Relaxed structures from a DFT study of one Au atom on free-standing graphene with a 21.8° tilt boundary of pentagons and heptagons

They can include metastable forms and reference structures, such as a clean host or a free molecule. Learned potentials proposed many of the starting structures, and made any amorphous part.

A slab (AuC96), relaxed in r2SCAN+rVV10:
97
Lattice="13.051 0 0 0 19.346 0 0 0 14" pbc="T T F"
C 10.743 7.154 5.643
C 2.803 7.298 5.647
C 9.329 7.298 5.626
C 6.504 7.962 5.629
C 13.03 7.963 5.633
C 5.11 8.288 5.631
C 11.635 8.288 5.626
C 2.318 8.568 5.593
C 8.844 8.569 5.586
C 0.964 8.955 5.595
C 7.49 8.956 5.592
C 3.169 9.673 5.57
C 4.556 9.673 5.598
C 9.695 9.675 5.576
C 11.081 9.674 5.603
C 0.965 10.393 5.578
C 7.49 10.394 5.588
C 2.316 10.778 5.563
C 8.844 10.781 5.581
C 5.111 11.059 5.608
C 11.636 11.062 5.62
C 6.504 11.386 5.614
C 13.029 11.387 5.61
C 2.803 12.049 5.593
C 9.329 12.052 5.629
C 4.217 12.193 5.611
C 10.744 12.197 5.645
C 0.452 12.759 5.635
C 6.978 12.76 5.647
C 1.846 13.085 5.627
C 4.676 13.54 5.645
C 7.91 3.861 5.743
C 6.525 4.157 5.745
C 10.267 4.734 5.715
C 2.319 4.938 5.75
C 8.846 4.934 5.705
C 6.061 5.512 5.705
C 12.586 5.512 5.705
C 4.677 5.806 5.707
C 11.201 5.804 5.684
C 1.846 6.263 5.691
C 8.372 6.261 5.662
C 0.453 6.589 5.675
C 6.978 6.589 5.662
C 4.218 7.155 5.661
C 8.372 13.089 5.668
C 11.204 13.544 5.697
C 6.06 13.835 5.669
C 12.585 13.836 5.689
C 2.32 14.409 5.665
C 8.843 14.414 5.74
C 3.738 14.611 5.667
C -0.001 15.191 5.74
C 6.524 15.19 5.721
C 1.383 15.482 5.717
C 4.21 15.937 5.716
C 5.604 16.264 5.746
C 7.478 1.379 5.83
C 6.08 1.707 5.827
C 9.785 2.371 5.833
C 8.37 2.513 5.797
C 5.607 3.083 5.795
C 12.132 3.083 5.81
C 4.213 3.411 5.805
C 10.739 3.406 5.782
C 1.383 3.867 5.793
C -0.001 4.16 5.762
C 3.741 4.737 5.754
C 10.268 14.62 5.768
C 7.907 15.484 5.769
C 1.842 16.825 5.756
C 3.253 16.97 5.76
C 6.076 17.637 5.806
C 0.94 17.959 5.84
C 3.74 18.241 5.836
C 5.09 18.623 5.838
C 1.501 0.005 5.895
C 2.889 0 5.891
C 5.093 0.722 5.869
C 3.742 1.105 5.898
C 0.951 1.384 5.896
C 12.605 1.714 5.909
C 3.255 2.377 5.861
C 1.843 2.519 5.854
C 10.737 15.938 5.885
C 12.137 16.267 5.856
C 8.366 16.832 5.864
C 12.623 17.624 5.948
C 7.473 17.966 5.862
C 8.026 19.342 5.906
C 11.62 0.737 6.043
C 10.272 1.101 5.968
C 9.776 16.973 5.985
C 9.417 19.339 6.033
C 10.245 18.237 6.168
C 11.64 18.628 6.306
Au 11.801 18.643 8.437

A slab (AuC96, net moment 1 μB), relaxed in r2SCAN+rVV10:
97
Lattice="13.051 0 0 0 19.346 0 0 0 14" pbc="T T F"
C 2.89 0.007 5.813
C 8.026 0.001 5.787
C 9.413 0.001 5.776
C 5.094 0.72 5.789
C 11.62 0.719 5.842
C 3.742 1.109 5.796
C 10.267 1.105 5.824
C 7.473 1.385 5.817
C 6.079 1.711 5.814
C 3.256 2.38 5.84
C 8.367 2.518 5.847
C 5.606 3.085 5.841
C 3.168 9.673 5.847
C 4.555 9.673 5.845
C 0.963 10.392 5.847
C 7.489 10.391 5.836
C 2.317 10.777 5.838
C 8.842 10.777 5.833
C 5.11 11.057 5.831
C 11.635 11.058 5.842
C 6.503 11.383 5.824
C 13.029 11.384 5.841
C 2.803 12.047 5.83
C 9.328 12.048 5.818
C 4.217 12.19 5.826
C 10.742 12.191 5.825
C 0.452 12.756 5.836
C 6.977 12.755 5.809
C 1.846 13.082 5.832
C 8.37 13.083 5.803
C 4.677 13.537 5.819
C 11.2 13.539 5.819
C 6.059 13.831 5.806
C 12.585 13.834 5.834
C 2.32 14.405 5.838
C 8.842 14.407 5.791
C 3.741 14.608 5.829
C 10.263 14.608 5.799
C 6.524 15.185 5.793
C 7.906 15.479 5.783
C 4.214 15.933 5.823
C 10.733 15.934 5.795
C 5.607 16.262 5.799
C 12.125 16.26 5.833
C 8.364 16.827 5.774
C 3.258 16.967 5.848
C 9.777 16.971 5.77
C 6.079 17.634 5.79
C 7.471 17.961 5.779
C 3.74 18.243 5.816
C 10.261 18.241 5.758
C 5.09 18.627 5.793
C 11.615 18.626 5.798
C 1.51 0.025 5.883
C 0.95 1.395 5.882
C 12.604 1.712 5.884
C 9.781 2.375 5.857
C 1.843 2.525 5.87
C 12.131 3.084 5.895
C 4.213 3.414 5.853
C 10.737 3.411 5.888
C 1.382 3.871 5.887
C 7.907 3.867 5.865
C 6.524 4.16 5.86
C 13.049 4.161 5.899
C 3.74 4.739 5.873
C 10.265 4.737 5.893
C 2.318 4.941 5.883
C 8.843 4.938 5.882
C 6.059 5.514 5.87
C 12.585 5.515 5.898
C 4.676 5.808 5.872
C 11.201 5.807 5.896
C 1.845 6.265 5.884
C 8.37 6.263 5.88
C 0.451 6.591 5.888
C 6.977 6.59 5.872
C 4.216 7.157 5.869
C 10.742 7.156 5.885
C 2.803 7.3 5.873
C 9.328 7.299 5.879
C 6.503 7.963 5.863
C 13.028 7.964 5.876
C 5.109 8.289 5.858
C 11.635 8.289 5.874
C 2.317 8.569 5.862
C 8.842 8.569 5.865
C 0.963 8.956 5.861
C 7.489 8.955 5.855
C 9.694 9.673 5.852
C 11.081 9.674 5.856
C 13.047 15.185 5.85
C 1.385 15.476 5.863
C 1.853 16.811 5.905
C 12.585 17.632 5.865
C 0.943 17.967 6.026
Au 0.919 18.014 8.242

A slab (AuC96, net moment 1 μB), relaxed in r2SCAN+rVV10:
97
Lattice="13.051 0 0 0 19.346 0 0 0 14" pbc="T T F"
C 9.336 7.288 5.646
C 6.511 7.953 5.648
C 2.325 8.559 5.631
C 8.851 8.56 5.62
C 0.971 8.946 5.633
C 7.497 8.947 5.625
C 3.177 9.663 5.619
C 4.564 9.664 5.634
C 9.703 9.665 5.617
C 11.089 9.665 5.636
C 0.972 10.382 5.625
C 7.498 10.383 5.626
C 2.325 10.768 5.616
C 8.852 10.771 5.623
C 5.119 11.049 5.639
C 11.644 11.051 5.65
C 6.512 11.376 5.643
C 13.037 11.376 5.645
C 2.811 12.039 5.633
C 4.225 12.183 5.642
C 7.916 3.854 5.723
C 6.532 4.148 5.721
C 0.005 4.15 5.741
C 3.748 4.726 5.729
C 10.273 4.725 5.707
C 2.325 4.928 5.728
C 8.851 4.926 5.697
C 6.068 5.503 5.696
C 12.592 5.503 5.701
C 4.684 5.796 5.698
C 11.208 5.796 5.686
C 1.853 6.253 5.691
C 8.379 6.252 5.668
C 0.459 6.58 5.682
C 6.985 6.58 5.668
C 4.225 7.145 5.671
C 10.75 7.145 5.658
C 2.811 7.288 5.664
C 13.036 7.953 5.656
C 5.118 8.278 5.652
C 11.643 8.279 5.65
C 9.337 12.041 5.656
C 10.751 12.186 5.667
C 0.46 12.748 5.66
C 6.986 12.75 5.665
C 1.854 13.075 5.654
C 8.38 13.078 5.681
C 4.685 13.531 5.66
C 11.211 13.533 5.704
C 6.069 13.825 5.676
C 12.593 13.825 5.698
C 2.328 14.398 5.676
C 8.851 14.403 5.733
C 3.748 14.601 5.674
C 0.007 15.178 5.736
C 6.532 15.18 5.711
C 1.39 15.471 5.714
C 4.22 15.927 5.703
C 5.613 16.255 5.725
C 1.849 16.815 5.737
C 3.262 16.961 5.732
C 5.1 0.709 5.801
C 3.747 1.095 5.819
C 0.955 1.375 5.841
C 7.483 1.372 5.792
C 6.088 1.698 5.777
C 3.262 2.366 5.797
C 9.789 2.363 5.806
C 1.848 2.509 5.801
C 8.375 2.505 5.769
C 5.614 3.073 5.752
C 12.138 3.074 5.782
C 4.22 3.401 5.759
C 10.745 3.398 5.761
C 1.389 3.857 5.76
C 10.275 14.608 5.757
C 7.915 15.474 5.751
C 12.143 16.254 5.831
C 8.374 16.822 5.829
C 6.085 17.627 5.768
C 0.952 17.949 5.806
C 7.481 17.955 5.823
C 3.747 18.231 5.782
C 5.099 18.616 5.784
C 1.508 19.339 5.837
C 2.894 19.337 5.82
C 10.275 1.093 5.928
C 12.612 1.705 5.864
C 10.745 15.927 5.852
C 9.784 16.964 5.936
C 12.628 17.614 5.911
C 8.034 19.333 5.865
C 11.625 0.725 5.99
C 9.421 19.333 5.984
C 10.256 18.228 6.098
C 11.641 18.619 6.211
Au 11.83 18.627 8.384

A slab (AuC96, net moment 1 μB), relaxed in r2SCAN+rVV10:
97
Lattice="13.051 0 0 0 19.346 0 0 0 14" pbc="T T F"
C 2.315 8.568 5.627
C 8.84 8.568 5.633
C 0.961 8.955 5.632
C 7.486 8.955 5.637
C 3.167 9.673 5.613
C 4.553 9.673 5.644
C 9.691 9.673 5.619
C 11.078 9.673 5.647
C 0.961 10.391 5.625
C 7.486 10.392 5.63
C 2.315 10.778 5.615
C 8.84 10.778 5.621
C 1.843 6.263 5.74
C 8.368 6.262 5.741
C 0.449 6.591 5.73
C 6.974 6.589 5.731
C 4.214 7.154 5.707
C 10.739 7.155 5.708
C 2.8 7.298 5.686
C 9.325 7.298 5.689
C 6.5 7.962 5.681
C 13.026 7.963 5.679
C 5.107 8.288 5.677
C 11.633 8.288 5.677
C 5.107 11.059 5.664
C 11.633 11.059 5.664
C 6.5 11.385 5.665
C 13.026 11.384 5.663
C 2.8 12.049 5.663
C 9.325 12.049 5.666
C 4.214 12.193 5.685
C 10.739 12.192 5.685
C 0.449 12.756 5.704
C 6.974 12.758 5.705
C 1.843 13.084 5.712
C 8.368 13.085 5.712
C 4.673 13.541 5.742
C 11.199 13.54 5.739
C 6.521 4.159 5.85
C 13.047 4.162 5.85
C 3.738 4.736 5.827
C 10.263 4.737 5.818
C 2.316 4.94 5.814
C 8.84 4.938 5.807
C 6.057 5.514 5.784
C 12.582 5.516 5.783
C 4.673 5.806 5.77
C 11.199 5.808 5.767
C 6.057 13.834 5.756
C 12.582 13.832 5.754
C 2.316 14.407 5.783
C 8.84 14.409 5.776
C 3.738 14.611 5.796
C 10.263 14.611 5.786
C 6.521 15.188 5.821
C 13.047 15.185 5.821
C 1.38 15.476 5.842
C 7.905 15.481 5.831
C 7.472 1.386 5.949
C 9.779 2.376 5.94
C 8.365 2.519 5.917
C 5.605 3.084 5.914
C 12.128 3.089 5.9
C 4.21 3.411 5.911
C 10.734 3.413 5.886
C 1.38 3.871 5.87
C 7.906 3.867 5.859
C 4.21 15.936 5.883
C 10.734 15.934 5.858
C 5.605 16.263 5.889
C 12.128 16.259 5.875
C 1.84 16.82 5.931
C 8.365 16.828 5.895
C 9.779 16.971 5.917
C 12.6 17.628 5.945
C 7.472 17.961 5.936
C 8.027 0 5.969
C 9.413 0 6
C 5.096 0.719 6.043
C 11.619 0.718 6
C 10.265 1.105 5.999
C 0.94 1.406 5.997
C 6.08 1.711 5.966
C 12.6 1.718 5.961
C 3.255 2.377 5.993
C 1.84 2.526 5.954
C 3.255 16.969 5.97
C 6.08 17.635 5.95
C 0.94 17.941 5.984
C 10.265 18.241 5.987
C 5.096 18.627 6.035
C 11.619 18.628 5.993
C 1.489 -0.001 6.139
C 2.899 0 6.128
C 3.743 1.108 6.084
C 3.743 18.238 6.073
Au 1.384 19.335 8.387

A slab (AuC96, net moment 0.8 μB), relaxed in r2SCAN+rVV10:
97
Lattice="13.051 0 0 0 19.346 0 0 0 14" pbc="T T F"
C 2.348 8.597 5.487
C 0.986 8.978 5.496
C 3.186 9.711 5.549
C 13.047 7.998 5.634
C 9.675 9.692 5.606
C 11.065 9.691 5.636
C 0.971 10.414 5.558
C 2.324 10.815 5.6
C 2.846 7.335 5.65
C 11.642 8.31 5.693
C 8.84 8.579 5.683
C 7.485 8.964 5.746
C 4.56 9.704 5.737
C 7.461 10.413 5.737
C 8.811 10.8 5.652
C 11.613 11.07 5.704
C 13.016 11.38 5.724
C 1.891 6.318 5.781
C 0.485 6.64 5.769
C 4.255 7.17 5.796
C 10.754 7.171 5.826
C 9.339 7.311 5.826
C 5.128 8.308 5.803
C 9.28 12.074 5.779
C 10.7 12.202 5.811
C 6.52 7.967 5.856
C 5.089 11.091 5.908
C 6.478 11.409 5.902
C 2.789 12.066 5.898
C 2.386 5.024 6.025
C 12.619 5.589 5.995
C 4.732 5.817 5.981
C 11.222 5.835 6.012
C 8.402 6.268 6.006
C 7.011 6.589 5.98
C 4.192 12.225 6.04
C 0.43 12.723 5.982
C 6.928 12.787 6.041
C 8.314 13.102 5.986
C 3.806 4.762 6.1
C 6.115 5.503 6.094
C 1.823 13.066 6.117
C 11.145 13.519 6.079
C 8.884 4.949 6.226
C 12.544 13.746 6.221
C 8.767 14.411 6.229
C 1.448 4.023 6.295
C 6.595 4.144 6.311
C 0.052 4.293 6.281
C 10.297 4.759 6.254
C 4.633 13.569 6.319
C 6.016 13.86 6.298
C 10.179 14.568 6.31
C 4.292 3.439 6.378
C 7.985 3.855 6.417
C 5.681 3.072 6.467
C 2.28 14.335 6.547
C 6.462 15.215 6.521
C 7.854 15.493 6.496
C 10.777 3.468 6.602
C 3.693 14.612 6.618
C 6.138 1.683 6.737
C 3.328 2.472 6.673
C 8.464 2.511 6.723
C 1.943 2.767 6.685
C 12.185 3.283 6.655
C 12.993 14.973 6.745
C 10.622 15.785 6.835
C 5.547 16.279 6.83
C 8.338 16.813 6.82
C 7.568 1.372 6.858
C 9.884 2.379 6.911
C 5.094 0.734 6.958
C 3.755 1.189 6.998
C 1.323 15.289 6.954
C 4.135 15.95 6.95
C 6.038 17.657 6.983
C 7.476 17.974 6.967
C 8.159 -0.002 7.119
C 9.731 16.874 7.111
C 1.067 1.839 7.216
C 12.695 2.103 7.212
C 11.992 15.861 7.161
C 5.012 18.631 7.165
C 2.852 0.187 7.434
C 10.423 1.159 7.443
C 3.157 16.937 7.378
C 3.629 18.278 7.44
C 9.556 19.317 7.501
C 1.734 16.527 7.567
C 1.559 0.605 7.723
C 11.821 1.151 7.746
C 10.246 18.038 7.739
C 12.373 16.826 8.054
C 0.713 17.188 8.28
C 11.462 17.872 8.402
Au 13.022 19.063 8.514

A slab (AuC96, net moment 1 μB), relaxed in r2SCAN+rVV10:
97
Lattice="13.051 0 0 0 19.346 0 0 0 14" pbc="T T F"
C 1.052 16.908 5.477
C 12.772 16.696 5.573
C 1.912 16.525 6.583
C 12.15 16.002 6.677
C 3.264 16.931 6.983
C 10.745 15.896 7.109
C 0.034 15.013 7.198
C 1.418 15.296 7.164
C 3.651 18.243 7.247
C 4.226 15.927 7.277
C 9.849 17.008 7.309
Au 0.284 17.985 7.269
C 10.281 14.608 7.45
C 5.612 16.275 7.419
C 8.406 16.862 7.429
C 6.062 17.66 7.439
C 5.022 18.631 7.437
C 2.795 0.044 7.511
C 3.767 14.59 7.511
C 7.934 15.508 7.506
C 7.472 17.988 7.521
C 11.209 13.518 7.647
C 12.601 13.762 7.618
C 2.354 14.332 7.564
C 8.859 14.424 7.603
C 6.543 15.209 7.557
C 10.343 18.286 7.567
C 8.03 0.019 7.699
C 1.438 0.224 7.724
C 5.036 0.726 7.664
C 3.683 1.126 7.717
C 6.083 13.856 7.723
C 9.424 0.016 7.771
C 6.04 1.71 7.846
C 8.388 13.112 7.828
C 4.698 13.555 7.762
C 11.652 18.808 7.781
C 7.447 1.397 7.855
C 10.749 12.208 7.934
C 0.469 12.736 7.934
C 6.994 12.788 7.887
C 1.867 13.063 7.91
C 11.585 0.817 8.021
C 10.214 1.147 8.022
C 0.924 1.526 7.993
C 3.229 2.404 7.977
C 8.324 2.543 8.03
C 5.58 3.095 8.014
C 9.335 12.073 7.992
C 4.235 12.22 8.028
C 12.579 1.815 8.106
C 9.734 2.407 8.117
C 1.834 2.619 8.083
C 4.193 3.431 8.082
C 7.877 3.894 8.126
C 6.496 4.18 8.119
C 5.124 11.093 8.147
C 11.644 11.081 8.131
C 6.515 11.421 8.076
C 2.827 12.062 8.137
C 12.104 3.154 8.224
C 10.7 3.454 8.228
C 1.371 3.942 8.236
C 3.729 4.764 8.227
C 8.815 4.969 8.237
C 6.044 5.54 8.219
C 7.492 10.43 8.217
C 8.85 10.819 8.204
C 13.039 11.396 8.166
C 13.034 4.224 8.282
C 10.24 4.771 8.276
C 2.315 4.997 8.287
C 12.571 5.568 8.344
C 4.665 5.836 8.266
C 11.186 5.849 8.334
C 8.355 6.296 8.294
C 6.964 6.62 8.277
C 4.214 7.188 8.349
C 6.498 7.997 8.3
C 5.111 8.322 8.319
C 7.484 8.998 8.318
C 4.565 9.714 8.328
C 9.695 9.715 8.318
C 11.08 9.711 8.287
C 1.843 6.315 8.385
C 0.446 6.641 8.395
C 10.733 7.194 8.352
C 2.805 7.344 8.436
C 9.316 7.337 8.354
C 13.028 8.009 8.411
C 11.635 8.329 8.353
C 8.839 8.61 8.37
C 0.978 10.427 8.388
C 2.336 10.818 8.391
C 2.328 8.614 8.523
C 0.973 9.002 8.478
C 3.185 9.716 8.469

A slab (AuC96, net moment 0.9 μB), relaxed in r2SCAN+rVV10:
97
Lattice="13.051 0 0 0 19.346 0 0 0 14" pbc="T T F"
C 1.094 16.901 5.42
C 12.781 16.684 5.47
Au 0.149 18.613 5.637
C 1.984 16.361 6.311
C 12.144 15.84 6.364
C 1.459 0.469 6.627
C 11.555 19.014 6.644
C 3.281 16.881 6.707
C 2.805 0.125 6.838
C 10.746 15.834 6.807
C 3.651 18.251 6.764
C 0.041 14.911 6.924
C 1.448 15.185 6.906
C 9.852 16.998 6.874
C 10.311 18.34 6.871
C 5.009 18.629 7.112
C 0.935 1.665 7.211
C 4.226 15.914 7.169
C 8.42 16.853 7.179
C 6.051 17.652 7.231
C 9.422 0.025 7.35
C 11.564 0.915 7.271
C 3.681 1.145 7.3
C 10.28 14.589 7.309
C 5.612 16.267 7.294
C 7.472 17.979 7.286
C 8.03 0.012 7.439
C 5.027 0.723 7.371
C 12.573 1.899 7.414
C 7.944 15.504 7.375
C 12.609 13.72 7.497
C 2.358 14.287 7.469
C 8.864 14.418 7.508
C 3.767 14.583 7.468
C 6.549 15.212 7.48
C 10.223 1.161 7.601
C 3.234 2.431 7.592
C 1.838 2.681 7.606
C 11.21 13.503 7.567
C 7.442 1.387 7.678
C 6.033 1.696 7.653
C 6.087 13.862 7.71
C 12.104 3.18 7.84
C 8.39 13.114 7.805
C 4.701 13.559 7.77
C 9.738 2.401 7.879
C 8.322 2.529 7.89
C 5.58 3.083 7.865
C 4.192 3.428 7.87
C 1.373 3.969 7.945
C 10.748 12.204 7.92
C 0.471 12.715 7.896
C 6.997 12.793 7.89
C 1.87 13.041 7.889
C 10.702 3.449 7.996
C 6.494 4.164 8.046
C 13.033 4.239 8.019
C 9.333 12.075 7.996
C 7.876 3.878 8.053
C 3.729 4.76 8.093
C 2.315 5.003 8.139
C 11.64 11.075 8.137
C 6.516 11.426 8.105
C 4.237 12.225 8.064
C 10.239 4.763 8.177
C 8.815 4.955 8.191
C 6.044 5.526 8.181
C 12.57 5.568 8.227
C 4.664 5.826 8.215
C 8.845 10.822 8.238
C 5.123 11.097 8.187
C 13.04 11.387 8.178
C 2.827 12.06 8.182
C 11.181 5.841 8.263
C 1.843 6.313 8.332
C 8.354 6.285 8.292
C 0.446 6.636 8.347
C 6.963 6.607 8.278
C 4.213 7.18 8.347
C 10.729 7.188 8.344
C 6.498 7.99 8.321
C 5.107 8.317 8.343
C 11.076 9.707 8.308
C 7.49 10.434 8.254
C 2.804 7.338 8.445
C 9.312 7.329 8.368
C 13.028 8.006 8.418
C 11.63 8.324 8.359
C 8.834 8.606 8.407
C 7.481 8.993 8.356
C 4.564 9.711 8.377
C 9.689 9.713 8.353
C 0.977 10.427 8.444
C 0.972 8.993 8.527
C 3.185 9.714 8.541
C 2.336 10.819 8.464
C 2.327 8.607 8.58

A slab (AuC96, net moment 1 μB), relaxed in r2SCAN+rVV10:
97
Lattice="13.051 0 0 0 19.346 0 0 0 14" pbc="T T F"
C 3.743 18.231 5.739
C 5.095 18.62 5.748
C 9.415 19.341 5.742
C 5.091 0.714 5.787
C 11.618 0.715 5.788
C 3.742 1.098 5.815
C 10.263 1.101 5.755
C 7.473 1.379 5.806
C 6.08 1.706 5.824
C 9.779 2.37 5.819
C 8.366 2.513 5.834
C 6.526 15.18 5.832
C 7.909 15.473 5.831
C 4.215 15.926 5.807
C 10.739 15.929 5.841
C 5.607 16.255 5.798
C 12.133 16.255 5.849
C 1.845 16.814 5.822
C 8.368 16.822 5.802
C 3.257 16.96 5.783
C 9.783 16.965 5.801
C 6.081 17.629 5.773
C 12.606 17.628 5.84
C 0.952 17.944 5.845
C 7.475 17.955 5.783
C 10.269 18.236 5.765
C 11.622 18.621 5.797
C 2.891 19.333 5.779
C 8.028 19.34 5.77
C 12.587 1.706 5.896
C 3.26 2.371 5.899
C 5.609 3.078 5.877
C 12.127 3.079 5.909
C 4.216 3.406 5.911
C 10.735 3.406 5.881
C 7.908 3.861 5.886
C 6.526 4.154 5.904
C 10.265 4.731 5.924
C 8.844 4.932 5.922
C 6.061 5.508 5.943
C 5.111 11.051 5.942
C 6.505 11.377 5.939
C 2.804 12.04 5.932
C 9.329 12.041 5.938
C 4.218 12.183 5.918
C 10.744 12.184 5.933
C 0.453 12.749 5.918
C 6.979 12.75 5.904
C 1.847 13.075 5.905
C 8.372 13.077 5.902
C 4.678 13.531 5.878
C 11.203 13.533 5.901
C 6.061 13.825 5.869
C 12.586 13.825 5.895
C 2.32 14.398 5.865
C 8.845 14.402 5.865
C 3.742 14.601 5.85
C 10.267 14.603 5.87
C 0 15.178 5.868
C 1.384 15.468 5.85
C 1.512 19.314 5.864
C 1.856 2.526 5.965
C 1.387 3.862 5.965
C 13.049 4.153 5.959
C 3.743 4.73 5.955
C 2.322 4.934 5.969
C 12.587 5.505 5.971
C 4.679 5.802 5.962
C 11.202 5.8 5.961
C 1.848 6.257 5.987
C 8.372 6.256 5.958
C 0.454 6.583 5.989
C 6.979 6.584 5.961
C 4.219 7.149 5.981
C 10.744 7.148 5.979
C 2.805 7.292 5.996
C 9.33 7.292 5.983
C 6.505 7.956 5.975
C 13.031 7.955 5.992
C 5.112 8.282 5.976
C 11.636 8.281 5.985
C 2.319 8.562 6.006
C 8.844 8.562 5.999
C 0.965 8.948 6
C 7.491 8.949 5.988
C 3.17 9.667 5.992
C 4.557 9.667 5.973
C 9.696 9.667 5.995
C 11.083 9.666 5.982
C 0.965 10.384 5.979
C 7.49 10.385 5.972
C 2.319 10.771 5.974
C 8.844 10.771 5.975
C 11.636 11.051 5.956
C 13.03 11.376 5.951
C 0.945 1.366 6.053
Au 0.921 1.258 8.261

A slab (AuC96, net moment 1 μB), relaxed in r2SCAN+rVV10:
97
Lattice="13.051 0 0 0 19.346 0 0 0 14" pbc="T T F"
C 2.301 8.566 5.739
C 8.826 8.565 5.745
C 0.947 8.952 5.741
C 7.472 8.952 5.746
C 3.152 9.67 5.736
C 4.539 9.67 5.745
C 9.677 9.67 5.743
C 11.064 9.67 5.749
C 0.947 10.387 5.741
C 7.472 10.387 5.746
C 2.301 10.774 5.738
C 8.826 10.774 5.744
C 10.251 1.101 5.843
C 7.459 1.381 5.829
C 6.066 1.707 5.846
C 12.586 1.714 5.84
C 9.765 2.372 5.819
C 8.351 2.515 5.813
C 5.591 3.08 5.824
C 12.114 3.085 5.811
C 4.196 3.408 5.827
C 10.721 3.41 5.802
C 1.366 3.868 5.808
C 7.892 3.863 5.796
C 6.508 4.156 5.797
C 13.033 4.159 5.797
C 3.724 4.733 5.793
C 10.248 4.734 5.783
C 2.302 4.937 5.788
C 8.826 4.935 5.781
C 6.043 5.511 5.778
C 12.568 5.513 5.777
C 4.66 5.804 5.775
C 11.185 5.805 5.772
C 1.829 6.261 5.767
C 8.354 6.259 5.767
C 0.435 6.588 5.764
C 6.96 6.586 5.765
C 4.2 7.152 5.758
C 10.725 7.152 5.76
C 2.787 7.296 5.753
C 9.311 7.295 5.756
C 6.486 7.959 5.755
C 13.012 7.96 5.753
C 5.093 8.285 5.753
C 11.619 8.286 5.754
C 5.093 11.054 5.752
C 11.619 11.054 5.754
C 6.486 11.38 5.754
C 13.012 11.379 5.752
C 2.787 12.044 5.752
C 9.311 12.044 5.755
C 4.2 12.188 5.757
C 10.725 12.187 5.759
C 0.435 12.751 5.763
C 6.96 12.753 5.764
C 1.829 13.079 5.765
C 8.354 13.08 5.766
C 4.66 13.536 5.773
C 11.185 13.534 5.771
C 6.043 13.829 5.777
C 12.568 13.827 5.776
C 2.302 14.402 5.787
C 8.826 14.405 5.78
C 3.724 14.606 5.791
C 10.248 14.606 5.782
C 6.508 15.184 5.796
C 13.033 15.18 5.796
C 1.366 15.472 5.807
C 7.892 15.477 5.795
C 4.196 15.932 5.826
C 10.721 15.93 5.801
C 5.591 16.259 5.823
C 12.114 16.255 5.809
C 8.351 16.825 5.812
C 9.765 16.968 5.818
C 6.066 17.632 5.845
C 12.586 17.625 5.84
C 7.459 17.958 5.828
C 10.251 18.238 5.842
C 8.013 19.343 5.836
C 9.399 19.343 5.844
C 5.082 0.715 5.896
C 11.605 0.715 5.852
C 3.729 1.103 5.931
C 0.926 1.401 5.879
C 3.24 2.374 5.874
C 1.826 2.522 5.851
C 1.826 16.817 5.85
C 3.24 16.966 5.873
C 0.925 17.938 5.878
C 3.729 18.236 5.93
C 5.082 18.625 5.896
C 11.605 18.625 5.851
C 1.477 19.343 6.005
C 2.885 19.343 5.973
Au 1.37 19.341 8.264

A slab (C96), relaxed in r2SCAN+rVV10:
96
Lattice="13.051 0 0 0 19.346 0 0 0 14" pbc="T T F"
C 5.102 0.709 7.045
C 11.628 0.709 7.028
C 3.749 1.095 7.049
C 10.274 1.095 7.03
C 0.956 1.376 7.031
C 7.482 1.376 7.029
C 6.088 1.701 7.035
C 12.614 1.701 7.027
C 3.263 2.366 7.039
C 9.789 2.366 7.026
C 1.849 2.509 7.031
C 8.375 2.509 7.025
C 5.614 3.074 7.029
C 12.14 3.074 7.021
C 4.22 3.402 7.029
C 10.746 3.402 7.019
C 1.39 3.857 7.019
C 7.915 3.857 7.017
C 0.006 4.15 7.014
C 6.532 4.15 7.017
C 3.748 4.726 7.014
C 10.274 4.726 7.007
C 2.326 4.928 7.01
C 8.851 4.928 7.006
C 6.067 5.505 7.003
C 12.593 5.505 6.999
C 4.684 5.798 7.001
C 11.209 5.798 6.996
C 1.853 6.253 6.992
C 8.379 6.253 6.991
C 0.46 6.581 6.987
C 6.985 6.581 6.989
C 4.224 7.146 6.983
C 10.75 7.146 6.98
C 2.81 7.289 6.977
C 9.336 7.289 6.976
C 6.511 7.953 6.974
C 13.036 7.953 6.971
C 5.117 8.279 6.973
C 11.643 8.279 6.97
C 2.325 8.559 6.959
C 8.85 8.559 6.959
C 0.971 8.946 6.958
C 7.497 8.946 6.96
C 3.176 9.664 6.953
C 4.563 9.664 6.961
C 9.702 9.664 6.952
C 11.089 9.664 6.958
C 0.971 10.382 6.953
C 7.497 10.382 6.955
C 2.325 10.768 6.951
C 8.85 10.768 6.952
C 5.117 11.049 6.962
C 11.643 11.049 6.959
C 6.511 11.374 6.961
C 13.036 11.374 6.958
C 2.81 12.039 6.959
C 9.336 12.039 6.958
C 4.224 12.182 6.964
C 10.75 12.182 6.961
C 0.46 12.747 6.964
C 6.985 12.747 6.966
C 1.853 13.075 6.967
C 8.379 13.075 6.966
C 4.684 13.53 6.974
C 11.209 13.53 6.97
C 6.067 13.823 6.976
C 12.593 13.823 6.973
C 2.326 14.399 6.981
C 8.851 14.4 6.978
C 3.748 14.601 6.985
C 10.274 14.601 6.979
C 0.006 15.178 6.987
C 6.532 15.178 6.99
C 1.39 15.471 6.992
C 7.915 15.471 6.991
C 4.22 15.926 7.003
C 10.746 15.926 6.994
C 5.614 16.253 7.006
C 12.14 16.254 6.998
C 1.849 16.819 7.011
C 8.375 16.819 7.006
C 3.263 16.962 7.019
C 9.789 16.962 7.008
C 6.088 17.626 7.021
C 12.614 17.626 7.013
C 0.956 17.952 7.019
C 7.482 17.952 7.018
C 3.749 18.232 7.04
C 10.274 18.232 7.022
C 5.102 18.619 7.039
C 11.628 18.619 7.023
C 1.51 19.337 7.034
C 2.897 19.337 7.047
C 8.036 19.337 7.027
C 9.423 19.337 7.029
